Relaxed point defects in Tb2TeSe2 (Immm)

Each is one defect in a periodic cell, named by the atoms that it adds and removes. Nearby atoms may have rearranged, and its site needn't be the most stable one. Unless it was free, the lattice is the bulk crystal's, which may come from another functional.

Te in place of one Tb atom (Se20Tb19Te11, charge -1), relaxed in r2SCAN+rVV10:
50
Lattice="-4.2353 11.2786 0 -6.353 -8.4589 -6.6671 -10.5883 -2.8196 6.6671" pbc="T T T"
Te -9.572 2.322 -4.94
Tb -10.605 -2.928 -4.407
Tb -6.375 -2.884 -4.42
Se -10.608 -5.707 -4.124
Se -6.355 -5.619 -4.065
Se -6.362 -0.041 -4.133
Se -10.679 -0.201 -4.036
Se -12.708 -8.468 -2.594
Se -8.464 2.807 -2.558
Se -12.757 -2.864 -2.512
Se -8.483 -2.893 -2.486
Se -4.227 -2.791 -2.528
Se -12.793 2.758 -2.487
Tb -8.432 -5.77 -2.25
Tb -16.938 0.007 -2.251
Tb -12.712 -5.659 -2.21
Tb -8.492 -0.108 -2.243
Tb -12.74 0.026 -2.208
Tb -4.23 0.028 -2.191
Tb -8.531 5.712 -2.219
Te -18.963 1.238 -0.137
Te -14.838 -5.679 0.001
Te -10.61 -5.603 0.005
Te -14.866 -0.248 -0.032
Te -2.106 -0.185 -0.036
Te -10.608 0.003 -0.01
Te -6.373 0.204 -0.02
Te -6.394 5.493 0.01
Te -10.606 5.585 0.032
Te -2.146 5.579 0.016
Tb -17.004 -0.039 2.087
Tb -12.713 -5.638 2.214
Tb -12.761 0.015 2.171
Tb -8.484 0.003 2.163
Tb -4.124 -0.047 2.195
Tb -12.74 5.647 2.205
Tb -8.497 5.605 2.236
Se -12.709 -2.798 2.531
Se -12.749 2.828 2.543
Se -8.515 8.424 2.509
Se -8.509 -2.817 2.562
Se -16.944 2.836 2.587
Se -8.517 2.807 2.565
Se -10.644 0.026 4.043
Se -14.892 0.01 4.051
Se -10.643 5.644 4.166
Se -14.819 5.662 4.162
Tb -10.658 -2.777 4.478
Tb -14.848 2.818 4.481
Tb -10.629 2.819 4.48

Te in place of one Tb atom (Se20Tb19Te11, charge -3), loosely relaxed in r2SCAN+rVV10:
50
Lattice="-4.2353 11.2786 0 -6.353 -8.4589 -6.6671 -10.5883 -2.8196 6.6671" pbc="T T T"
Tb -6.346 -2.894 -4.405
Tb -10.557 -2.739 -4.373
Se -10.619 -5.596 -4.077
Se -6.299 -5.647 -4.081
Se -10.507 -0.005 -4.029
Se -6.232 -0.044 -4.037
Se -12.632 -8.46 -2.558
Se -4.195 -2.875 -2.623
Se -12.706 -2.82 -2.498
Se -8.43 -2.827 -2.491
Se -12.758 2.825 -2.467
Tb -8.388 -5.703 -2.267
Se -8.209 2.817 -2.293
Tb -8.461 5.551 -2.268
Tb -12.681 -5.646 -2.196
Tb -12.624 0.085 -2.22
Tb -8.415 0.055 -2.227
Tb -16.984 0.015 -2.077
Tb -4.074 -0.049 -2.033
Te -14.803 -5.598 0.005
Te -10.549 -5.561 0
Te -6.291 -0.16 0.05
Te -14.777 -0.09 0.043
Te -10.535 -0.043 0.035
Te -2.147 1.355 -0.014
Te -2.101 5.432 -0.003
Te -10.535 5.684 0.014
Te -6.318 6.003 0.017
Te -6.335 9.884 0.029
Te -19.06 -0.116 0.099
Tb -12.663 -5.645 2.203
Tb -12.672 -0.032 2.214
Tb -8.39 -0.035 2.21
Tb -4.042 -0.008 2.173
Tb -12.651 5.657 2.193
Tb -8.436 5.668 2.242
Tb -16.997 -0.056 2.26
Se -16.896 2.81 2.511
Se -12.668 2.816 2.531
Se -8.429 2.82 2.522
Se -12.628 -2.835 2.637
Se -8.506 -2.827 2.659
Se -8.514 8.434 2.67
Se -14.801 0.011 4.078
Se -10.495 0.014 4.092
Se -14.729 5.591 4.071
Se -10.565 5.621 4.142
Tb -14.806 2.792 4.44
Tb -10.549 2.804 4.448
Tb -10.613 -2.835 4.713

Te in place of one Tb atom (Se20Tb19Te11, charge -2, atomic moments summing to 0.6 μB), relaxed in r2SCAN+rVV10:
50
Lattice="-4.2353 11.2786 0 -6.353 -8.4589 -6.6671 -10.5883 -2.8196 6.6671" pbc="T T T"
Tb -6.344 -2.896 -4.404
Tb -10.57 -2.75 -4.393
Se -6.304 -5.658 -4.105
Se -10.624 -5.599 -4.083
Se -10.542 0.014 -4.076
Se -6.274 -0.042 -4.097
Se -4.175 -2.856 -2.564
Se -12.646 -8.459 -2.548
Se -12.701 -2.813 -2.503
Se -8.444 -2.812 -2.511
Se -12.76 2.83 -2.483
Tb -8.4 -5.697 -2.26
Se -8.196 2.813 -2.285
Tb -8.467 5.534 -2.259
Tb -12.686 -5.637 -2.191
Tb -4.181 -0.035 -2.152
Tb -12.647 0.088 -2.215
Tb -8.444 0.062 -2.244
Tb -16.983 0.01 -2.073
Te -14.803 -5.608 0.024
Te -10.549 -5.552 0.001
Te -6.273 -0.171 0.021
Te -10.535 -0.056 0.02
Te -2.073 1.317 0.026
Te -2.089 5.357 0.005
Te -10.539 5.686 0.011
Te -6.331 6.042 0.014
Te -14.78 -0.071 0.054
Te -19.067 -0.048 0.114
Te -6.264 9.879 0.099
Tb -12.646 -5.651 2.204
Tb -12.657 -0.03 2.205
Tb -8.386 -0.029 2.2
Tb -4.089 -0.006 2.21
Tb -12.647 5.649 2.194
Tb -16.987 -0.042 2.266
Tb -8.444 5.664 2.252
Se -16.886 2.806 2.537
Se -12.673 2.81 2.543
Se -8.429 2.82 2.521
Se -8.485 -2.826 2.64
Se -12.632 -2.84 2.656
Se -8.527 8.435 2.672
Se -14.766 -0.011 4.129
Se -10.486 0.006 4.079
Se -14.725 5.595 4.085
Se -10.571 5.616 4.153
Tb -10.544 2.801 4.447
Tb -14.795 2.805 4.463
Tb -10.556 -2.84 4.67

Tb in place of one Se atom (Se19Tb21Te10, charge +1), loosely relaxed in r2SCAN+rVV10:
50
Lattice="-4.2353 11.2786 0 -6.353 -8.4589 -6.6671 -10.5883 -2.8196 6.6671" pbc="T T T"
Tb -6.381 -2.81 -4.499
Tb -10.573 2.808 -4.484
Tb -10.623 -2.852 -4.432
Se -6.362 -5.647 -4.162
Se -10.627 -0.01 -4.221
Se -6.336 0.021 -4.194
Se -10.603 -5.65 -4.133
Se -12.719 2.812 -2.599
Se -12.69 -8.462 -2.542
Se -12.7 -2.82 -2.497
Se -8.492 -2.837 -2.514
Se -4.265 -2.782 -2.539
Tb -8.466 -0.062 -2.403
Tb -8.468 -5.667 -2.269
Tb -16.957 -0.001 -2.261
Tb -12.74 0.006 -2.299
Tb -4.216 0.043 -2.259
Tb -8.474 5.751 -2.326
Tb -12.673 -5.65 -2.176
Tb -8.552 2.813 -0.212
Te -10.52 0.288 -0.067
Te -6.452 0.416 -0.079
Te -14.844 -5.698 -0.011
Te -10.564 -5.619 -0.001
Te -14.833 0.003 -0.034
Te -2.124 -0.002 -0.016
Te -19.063 0.071 -0.027
Te -10.53 5.291 -0.033
Te -6.464 5.259 -0.033
Te -2.191 5.597 0.006
Tb -12.715 -5.622 2.178
Tb -16.953 0.014 2.157
Tb -12.716 0.013 2.178
Tb -4.265 0.002 2.191
Tb -8.507 -0.021 2.326
Tb -12.738 5.631 2.255
Se -8.486 -2.833 2.444
Tb -8.512 5.645 2.36
Se -8.496 8.462 2.419
Se -12.711 -2.805 2.486
Se -16.968 2.817 2.492
Se -12.739 2.823 2.528
Se -8.516 2.811 2.607
Se -14.827 0.013 4.07
Se -10.657 -0.005 4.143
Se -14.86 5.63 4.135
Se -10.652 5.64 4.187
Tb -10.584 -2.808 4.433
Tb -14.854 2.817 4.42
Tb -10.655 2.812 4.507

Tb in place of one Se atom (Se19Tb21Te10, charge +3), loosely relaxed in r2SCAN+rVV10:
50
Lattice="-4.2353 11.2786 0 -6.353 -8.4589 -6.6671 -10.5883 -2.8196 6.6671" pbc="T T T"
Tb -6.348 -2.813 -4.561
Tb -10.598 -2.847 -4.495
Tb -10.577 2.814 -4.538
Se -6.339 -5.646 -4.197
Se -10.612 -0.014 -4.23
Se -6.339 0.021 -4.223
Se -10.587 -5.641 -4.149
Se -12.676 -8.464 -2.589
Se -8.456 -2.858 -2.581
Se -4.244 -2.769 -2.583
Se -12.698 2.811 -2.636
Se -12.683 -2.816 -2.55
Tb -8.46 -0.127 -2.437
Tb -8.467 5.793 -2.384
Tb -8.457 -5.682 -2.294
Tb -12.728 0.014 -2.298
Tb -4.2 0.053 -2.315
Tb -12.638 -5.652 -2.181
Tb -16.94 -0.007 -2.229
Tb -8.555 2.819 -0.263
Te -14.811 -5.7 -0.059
Te -2.125 -0.013 -0.052
Te -10.491 0.349 -0.098
Te -6.442 0.495 -0.111
Te -6.448 5.173 -0.08
Te -10.5 5.262 -0.063
Te -10.53 -5.579 -0.037
Te -19.054 0.006 -0.042
Te -14.809 0.042 -0.046
Te -2.176 5.577 -0.037
Tb -12.681 -5.615 2.141
Tb -16.94 0.018 2.141
Tb -4.228 0.031 2.144
Tb -12.706 0.008 2.164
Tb -12.721 5.596 2.212
Tb -8.452 -0.128 2.263
Tb -8.467 5.738 2.288
Se -8.487 8.491 2.434
Se -8.449 -2.866 2.458
Se -12.682 -2.8 2.453
Se -16.956 2.823 2.465
Se -12.709 2.811 2.505
Se -8.477 2.814 2.553
Se -14.811 0.016 4.042
Se -10.583 -0.002 4.077
Se -14.833 5.629 4.102
Se -10.585 5.629 4.115
Tb -10.587 -2.823 4.413
Tb -14.829 2.823 4.371
Tb -10.647 2.807 4.484

Tb in place of one Se atom (Se19Tb21Te10, charge +5), loosely relaxed in r2SCAN+rVV10:
50
Lattice="-4.2353 11.2786 0 -6.353 -8.4589 -6.6671 -10.5883 -2.8196 6.6671" pbc="T T T"
Tb -10.69 2.806 -4.692
Tb -10.557 -2.827 -4.562
Tb -6.312 -2.84 -4.623
Se -10.527 -5.659 -4.176
Se -6.21 -5.717 -4.096
Se -10.4 0.046 -4.098
Se -6.418 0.058 -4.133
Se -12.638 -2.852 -2.608
Se -8.393 -2.918 -2.64
Se -4.242 -2.712 -2.633
Se -12.67 -8.436 -2.509
Tb -8.445 -5.672 -2.294
Tb -12.627 -0.073 -2.327
Tb -4.275 0.069 -2.25
Se -12.36 2.782 -2.31
Tb -12.609 -5.64 -2.232
Tb -8.366 -0.3 -2.187
Tb -16.898 -0.001 -2.222
Tb -8.414 5.95 -2.191
Te -10.534 -5.612 -0.051
Te -14.771 -5.537 -0.105
Te -14.672 -0.003 -0.083
Te -10.539 -0.212 0.009
Te -2.177 -0.056 -0.02
Te -19.016 -0.004 0.03
Te -6.371 0.237 -0.002
Te -6.383 5.39 -0.035
Te -10.585 5.84 0.011
Tb -10.856 2.815 0.281
Tb -16.708 0.002 1.963
Tb -12.67 -5.662 2.115
Tb -4.314 0.024 2.167
Tb -8.435 5.719 2.25
Tb -12.694 -0.143 2.299
Tb -8.425 -0.029 2.302
Se -8.68 2.84 2.269
Tb -12.778 5.757 2.285
Se -12.667 2.817 2.363
Se -12.687 -2.863 2.545
Se -17.025 2.756 2.542
Se -8.417 8.516 2.511
Se -8.456 -2.789 2.557
Se -14.824 0.036 4.085
Se -14.859 5.62 4.123
Se -10.583 5.654 4.108
Se -10.57 0.01 4.16
Tb -14.889 2.829 4.445
Tb -10.581 -2.814 4.469
Tb -10.577 2.844 4.481
Te -12.714 2.779 6.575

Tb in place of one Se atom (Se19Tb21Te10, charge +2, atomic moments summing to 0.7 μB), loosely relaxed in r2SCAN+rVV10:
50
Lattice="-4.2353 11.2786 0 -6.353 -8.4589 -6.6671 -10.5883 -2.8196 6.6671" pbc="T T T"
Tb -10.601 -2.851 -4.484
Tb -6.35 -2.816 -4.539
Tb -10.564 2.808 -4.533
Se -10.588 -5.651 -4.152
Se -6.346 -5.651 -4.201
Se -10.616 -0.014 -4.237
Se -6.337 0.017 -4.217
Se -12.672 -8.468 -2.586
Se -8.46 -2.835 -2.567
Se -4.246 -2.778 -2.571
Se -12.694 2.814 -2.635
Se -12.683 -2.816 -2.54
Tb -8.468 -0.068 -2.413
Tb -8.466 5.749 -2.369
Tb -8.452 -5.667 -2.292
Tb -16.935 -0.006 -2.252
Tb -12.725 0.009 -2.3
Tb -4.201 0.045 -2.305
Tb -12.648 -5.653 -2.194
Tb -8.54 2.808 -0.309
Te -14.815 -5.7 -0.052
Te -19.051 0.029 -0.057
Te -14.812 0.015 -0.053
Te -2.115 -0.008 -0.052
Te -10.521 0.304 -0.09
Te -6.416 0.441 -0.109
Te -6.429 5.222 -0.071
Te -10.519 5.289 -0.063
Te -10.539 -5.588 -0.034
Te -2.167 5.591 -0.034
Tb -16.942 0.013 2.137
Tb -4.232 0.007 2.145
Tb -12.689 -5.62 2.152
Tb -12.704 0.011 2.155
Tb -8.461 -0.048 2.244
Tb -12.709 5.622 2.21
Tb -8.47 5.673 2.276
Se -8.48 8.467 2.424
Se -12.686 -2.803 2.455
Se -8.455 -2.832 2.451
Se -16.948 2.818 2.458
Se -12.709 2.822 2.502
Se -8.478 2.818 2.559
Se -14.814 0.014 4.041
Se -10.597 -0.005 4.083
Se -14.83 5.629 4.1
Se -10.593 5.632 4.128
Tb -10.58 -2.818 4.408
Tb -14.832 2.82 4.377
Tb -10.636 2.808 4.475

Tb in place of one Se atom (Se19Tb21Te10, charge +4, atomic moments summing to 0.4 μB), loosely relaxed in r2SCAN+rVV10:
50
Lattice="-4.2353 11.2786 0 -6.353 -8.4589 -6.6671 -10.5883 -2.8196 6.6671" pbc="T T T"
Tb -10.556 -2.802 -4.553
Tb -6.317 -2.818 -4.576
Tb -10.582 2.819 -4.543
Se -10.551 -5.64 -4.182
Se -6.287 -5.662 -4.137
Se -10.49 0.028 -4.115
Se -6.348 0.035 -4.119
Se -12.663 -2.848 -2.613
Se -8.42 -2.818 -2.613
Se -4.226 -2.801 -2.605
Se -12.679 -8.441 -2.511
Tb -8.469 -5.592 -2.307
Tb -12.671 -0.065 -2.297
Se -12.483 2.815 -2.312
Tb -8.416 5.782 -2.269
Tb -12.631 -5.639 -2.24
Tb -8.38 -0.118 -2.238
Tb -16.913 -0.011 -2.205
Tb -4.226 0.007 -2.196
Te -14.787 -5.564 -0.1
Te -10.551 -5.571 -0.055
Te -6.37 5.448 -0.056
Te -10.546 -0.231 -0.007
Te -14.733 -0.075 -0.042
Te -19.016 -0.003 0.033
Te -6.349 0.161 0.007
Te -10.579 5.855 -0.026
Te -2.111 -0.05 0.052
Tb -10.779 2.812 0.178
Tb -12.682 -5.662 2.131
Tb -16.786 -0.014 2.065
Tb -4.264 0.024 2.205
Tb -12.768 5.743 2.25
Tb -8.43 5.718 2.215
Tb -12.705 -0.135 2.282
Tb -8.413 -0.042 2.275
Se -12.629 2.81 2.299
Se -8.651 2.834 2.258
Se -16.968 2.768 2.498
Se -8.439 8.509 2.518
Se -12.679 -2.868 2.568
Se -8.463 -2.799 2.557
Se -14.804 0.009 4.113
Se -10.565 0.004 4.139
Se -14.834 5.61 4.106
Se -10.579 5.642 4.077
Tb -14.865 2.815 4.432
Tb -10.572 -2.821 4.497
Tb -10.575 2.832 4.453
Te -12.7 2.839 6.574

Tb in place of one Te atom (Se20Tb21Te9, charge +1, atomic moments summing to 1.2 μB), relaxed in r2SCAN+rVV10:
50
Lattice="-4.2353 11.2786 0 -6.353 -8.4589 -6.6671 -10.5883 -2.8196 6.6671" pbc="T T T"
Tb -10.564 -2.777 -4.505
Tb -6.351 -2.798 -4.477
Tb -10.589 2.837 -4.41
Se -10.532 -5.628 -4.108
Se -6.354 -5.614 -4.084
Se -10.587 0.027 -4.074
Se -6.343 0.023 -4.088
Se -12.759 -2.828 -2.662
Se -12.706 -8.434 -2.491
Se -8.458 -2.805 -2.538
Se -4.251 -2.794 -2.531
Tb -12.723 -5.611 -2.271
Se -12.59 2.833 -2.293
Se -8.562 2.842 -2.299
Tb -8.466 -5.579 -2.18
Tb -16.953 0.002 -2.183
Tb -12.742 -0.031 -2.203
Tb -8.432 -0.008 -2.186
Tb -4.221 0.026 -2.165
Tb -8.467 5.709 -2.194
Te -14.833 -5.544 -0.062
Te -10.625 -5.462 -0.051
Te -6.309 5.677 -0.053
Te -10.596 -0.162 0.027
Te -14.855 -0.073 0.043
Tb -10.589 3.02 -0.015
Te -19.062 -0.009 0.07
Te -6.329 -0.041 0.053
Te -2.105 0.008 0.073
Tb -12.706 5.702 2.111
Tb -8.477 5.712 2.084
Tb -12.724 -5.613 2.184
Tb -16.963 0.007 2.295
Tb -12.746 -0.021 2.26
Tb -8.451 -0.001 2.26
Tb -4.227 0.027 2.286
Se -12.615 2.835 2.292
Se -8.577 2.857 2.282
Se -8.479 -2.797 2.549
Se -16.987 2.829 2.529
Se -12.707 -2.816 2.588
Se -8.491 8.501 2.552
Se -14.767 5.653 4.035
Se -10.584 5.668 3.996
Se -10.59 0.037 4.143
Se -14.834 0.032 4.19
Tb -14.799 2.854 4.366
Tb -10.582 2.863 4.403
Tb -10.581 -2.795 4.493
Te -12.689 2.883 6.597

Tb in place of one Te atom (Se20Tb21Te9, charge +3), loosely relaxed in r2SCAN+rVV10:
50
Lattice="-4.2353 11.2786 0 -6.353 -8.4589 -6.6671 -10.5883 -2.8196 6.6671" pbc="T T T"
Tb -10.561 -2.77 -4.522
Tb -6.344 -2.794 -4.503
Tb -10.583 2.835 -4.406
Se -10.546 -5.627 -4.13
Se -6.361 -5.614 -4.065
Se -10.589 0.025 -4.069
Se -6.336 0.04 -4.084
Se -12.753 -2.828 -2.648
Se -8.461 -2.796 -2.558
Se -4.248 -2.779 -2.551
Se -12.699 -8.429 -2.478
Tb -12.706 -5.621 -2.251
Se -12.589 2.839 -2.259
Se -8.589 2.85 -2.26
Tb -8.502 -5.55 -2.22
Tb -12.756 -0.051 -2.219
Tb -16.954 -0.006 -2.158
Tb -8.406 -0.032 -2.214
Tb -8.458 5.746 -2.22
Tb -4.217 0.026 -2.141
Te -14.829 -5.568 -0.08
Te -10.597 -5.419 -0.052
Te -10.588 -0.15 0.021
Te -14.833 -0.079 0.039
Tb -10.594 2.924 -0.004
Te -6.349 5.633 -0.046
Te -19.059 0.009 0.08
Te -6.343 -0.025 0.05
Te -2.106 -0.007 0.091
Tb -12.733 5.732 2.143
Tb -8.456 5.743 2.126
Tb -12.727 -5.607 2.166
Tb -16.923 0.012 2.248
Tb -4.251 0.035 2.25
Tb -12.747 -0.058 2.276
Tb -8.419 -0.034 2.281
Se -12.591 2.84 2.253
Se -8.581 2.856 2.254
Se -17.001 2.831 2.541
Se -12.704 -2.816 2.605
Se -8.476 -2.794 2.567
Se -8.487 8.512 2.552
Se -14.779 5.64 4.031
Se -10.586 5.661 3.983
Se -10.581 0.028 4.135
Se -14.814 0.044 4.171
Tb -14.837 2.856 4.406
Tb -10.592 2.855 4.402
Tb -10.587 -2.796 4.523
Te -12.698 2.905 6.585

Tb in place of one Te atom (Se20Tb21Te9, charge +5), relaxed in r2SCAN+rVV10:
50
Lattice="-4.2353 11.2786 0 -6.353 -8.4589 -6.6671 -10.5883 -2.8196 6.6671" pbc="T T T"
Tb -10.574 2.467 -4.856
Tb -6.363 -2.612 -4.592
Tb -10.541 -2.97 -4.397
Se -10.552 -0.177 -4.282
Se -6.405 0.057 -4.274
Se -10.526 -5.703 -4.015
Se -12.516 2.786 -2.802
Se -8.63 2.865 -2.841
Se -12.682 -8.513 -2.733
Se -12.739 -2.871 -2.561
Se -8.269 -2.956 -2.403
Se -4.433 -2.933 -2.409
Tb -16.92 -0.03 -2.384
Tb -4.202 0.083 -2.399
Tb -12.687 -0.057 -2.322
Tb -8.515 0.084 -2.316
Tb -12.769 -5.735 -2.209
Tb -8.626 -5.838 -1.978
Tb -8.279 5.496 -1.983
Te -19.062 0.191 -0.254
Te -10.589 0.01 -0.155
Te -14.827 0.181 -0.211
Te -2.126 0.158 -0.202
Tb -6.349 -2.879 -0.089
Te -6.336 0.23 -0.132
Se -10.577 5.546 -0.086
Te -14.846 -6.02 0.041
Te -10.656 -5.883 0.049
Te -6.256 5.272 0.046
Te -2.102 5.264 0.03
Tb -12.734 -0.039 2.03
Tb -16.962 0.075 1.992
Se -8.346 -2.888 2.126
Tb -8.519 0.013 2.113
Tb -4.155 0.028 2.106
Se -8.553 8.406 2.13
Tb -12.691 5.494 2.206
Tb -8.451 5.51 2.199
Tb -12.737 -5.7 2.261
Se -12.76 -2.894 2.343
Se -12.681 2.75 2.498
Se -8.485 2.765 2.499
Se -16.996 2.819 2.637
Se -10.609 -0.073 3.947
Se -14.86 -0.01 3.926
Se -14.772 5.612 4.102
Se -10.567 5.587 4.069
Tb -10.616 -2.847 4.234
Tb -10.592 2.736 4.435
Tb -14.756 2.771 4.433

Tb in place of one Te atom (Se20Tb21Te9, charge -1), relaxed in r2SCAN+rVV10:
50
Lattice="-4.2353 11.2786 0 -6.353 -8.4589 -6.6671 -10.5883 -2.8196 6.6671" pbc="T T T"
Tb -10.561 -2.778 -4.48
Tb -6.366 -2.791 -4.449
Tb -10.593 2.84 -4.39
Se -10.532 -5.632 -4.115
Se -6.342 -5.61 -4.103
Se -10.582 0.028 -4.086
Se -6.334 0.018 -4.108
Se -12.754 -2.831 -2.647
Se -12.713 -8.433 -2.5
Se -8.458 -2.798 -2.502
Se -4.262 -2.798 -2.508
Tb -12.735 -5.609 -2.298
Se -12.578 2.842 -2.274
Se -8.568 2.853 -2.274
Tb -8.458 -5.576 -2.195
Tb -16.958 0.011 -2.216
Tb -12.73 -0.021 -2.208
Tb -8.433 0.025 -2.184
Tb -4.209 0.035 -2.192
Tb -8.436 5.698 -2.223
Te -14.838 -5.529 -0.054
Te -10.632 -5.519 -0.054
Te -6.291 5.729 -0.056
Te -10.595 -0.219 0.031
Te -14.879 -0.058 0.042
Tb -10.596 2.954 -0.014
Te -19.07 0.004 0.065
Te -6.316 -0.043 0.058
Te -2.096 0.02 0.067
Tb -12.723 5.688 2.149
Tb -8.475 5.707 2.092
Tb -12.734 -5.615 2.209
Tb -12.76 0 2.261
Tb -8.48 0.018 2.272
Tb -4.214 0.021 2.312
Se -12.609 2.838 2.278
Se -8.584 2.866 2.253
Tb -17.007 0.01 2.352
Se -8.48 -2.798 2.509
Se -16.949 2.834 2.489
Se -8.482 8.502 2.546
Se -12.703 -2.814 2.554
Se -10.586 5.671 4.017
Se -14.786 5.659 4.075
Se -14.857 0.024 4.222
Se -10.609 0.04 4.157
Tb -14.759 2.842 4.322
Tb -10.563 2.858 4.38
Tb -10.573 -2.793 4.459
Te -12.682 2.858 6.597

Tb in place of one Te atom (Se20Tb21Te9, charge +2, atomic moments summing to 0.6 μB), loosely relaxed in r2SCAN+rVV10:
50
Lattice="-4.2353 11.2786 0 -6.353 -8.4589 -6.6671 -10.5883 -2.8196 6.6671" pbc="T T T"
Tb -10.564 -2.767 -4.517
Tb -6.351 -2.8 -4.49
Tb -10.584 2.836 -4.404
Se -10.537 -5.624 -4.117
Se -6.358 -5.616 -4.052
Se -10.595 0.027 -4.06
Se -6.336 0.023 -4.085
Se -12.771 -2.831 -2.665
Se -12.705 -8.435 -2.481
Se -8.463 -2.795 -2.545
Se -4.253 -2.791 -2.538
Tb -12.714 -5.618 -2.252
Se -12.593 2.835 -2.273
Se -8.579 2.846 -2.282
Tb -8.493 -5.557 -2.182
Tb -12.76 -0.051 -2.198
Tb -16.954 -0.009 -2.166
Tb -8.419 -0.007 -2.196
Tb -4.214 0.023 -2.16
Tb -8.448 5.72 -2.195
Te -14.833 -5.541 -0.07
Te -10.63 -5.417 -0.053
Te -6.306 5.648 -0.054
Te -14.852 -0.089 0.045
Te -10.591 -0.128 0.026
Tb -10.581 3.02 -0.013
Te -19.06 -0.01 0.075
Te -6.331 -0.039 0.051
Te -2.106 -0.005 0.084
Tb -12.726 5.699 2.103
Tb -8.463 5.73 2.067
Tb -12.728 -5.614 2.176
Tb -16.947 0.005 2.284
Tb -12.751 -0.034 2.267
Tb -8.43 -0.032 2.269
Tb -4.247 0.038 2.259
Se -12.604 2.827 2.277
Se -8.573 2.856 2.268
Se -16.986 2.829 2.529
Se -12.7 -2.817 2.593
Se -8.471 -2.805 2.558
Se -8.482 8.511 2.554
Se -14.769 5.65 4.028
Se -10.578 5.663 3.959
Se -10.582 0.032 4.136
Se -14.828 0.034 4.189
Tb -14.81 2.854 4.38
Tb -10.595 2.86 4.405
Tb -10.586 -2.798 4.508
Te -12.691 2.891 6.594

Tb in place of one Te atom (Se20Tb21Te9, charge +4, atomic moments summing to 0.5 μB), loosely relaxed in r2SCAN+rVV10:
50
Lattice="-4.2353 11.2786 0 -6.353 -8.4589 -6.6671 -10.5883 -2.8196 6.6671" pbc="T T T"
Tb -10.578 2.625 -4.747
Tb -10.586 -2.916 -4.453
Tb -6.347 -2.812 -4.513
Se -10.582 -0.109 -4.335
Se -6.375 -0.06 -4.306
Se -10.529 -5.66 -4.028
Se -12.588 2.782 -2.752
Se -8.556 2.804 -2.78
Se -12.683 -8.5 -2.746
Se -12.75 -2.856 -2.589
Se -8.303 -2.905 -2.363
Tb -16.94 -0.02 -2.37
Tb -12.694 -0.044 -2.36
Tb -8.513 0.027 -2.392
Tb -4.194 0.034 -2.424
Se -4.385 -2.906 -2.344
Tb -12.736 -5.718 -2.192
Tb -8.509 -5.788 -2.079
Tb -8.406 5.497 -2.085
Te -10.592 0.038 -0.187
Te -14.826 0.177 -0.207
Te -6.346 0.21 -0.156
Te -2.111 0.184 -0.194
Te -19.068 0.271 -0.218
Tb -6.337 -2.87 -0.063
Te -14.826 -6.093 0.046
Te -10.595 -5.869 0.023
Te -2.107 5.218 0.037
Te -6.329 5.308 0.015
Se -10.584 5.578 -0.036
Tb -12.714 -0.051 2.025
Tb -16.955 -0.01 2.011
Se -8.355 -2.865 2.14
Tb -8.528 0.04 2.098
Tb -4.165 0.07 2.093
Se -8.581 8.443 2.132
Tb -12.7 -5.74 2.232
Tb -12.666 5.5 2.185
Tb -8.493 5.536 2.171
Se -12.723 -2.919 2.341
Se -12.685 2.745 2.537
Se -8.485 2.794 2.531
Se -17.002 2.77 2.624
Se -10.602 -0.077 3.947
Se -14.843 -0.042 3.918
Se -14.762 5.593 4.096
Se -10.571 5.587 4.103
Tb -10.6 -2.86 4.259
Tb -14.796 2.747 4.449
Tb -10.587 2.737 4.472
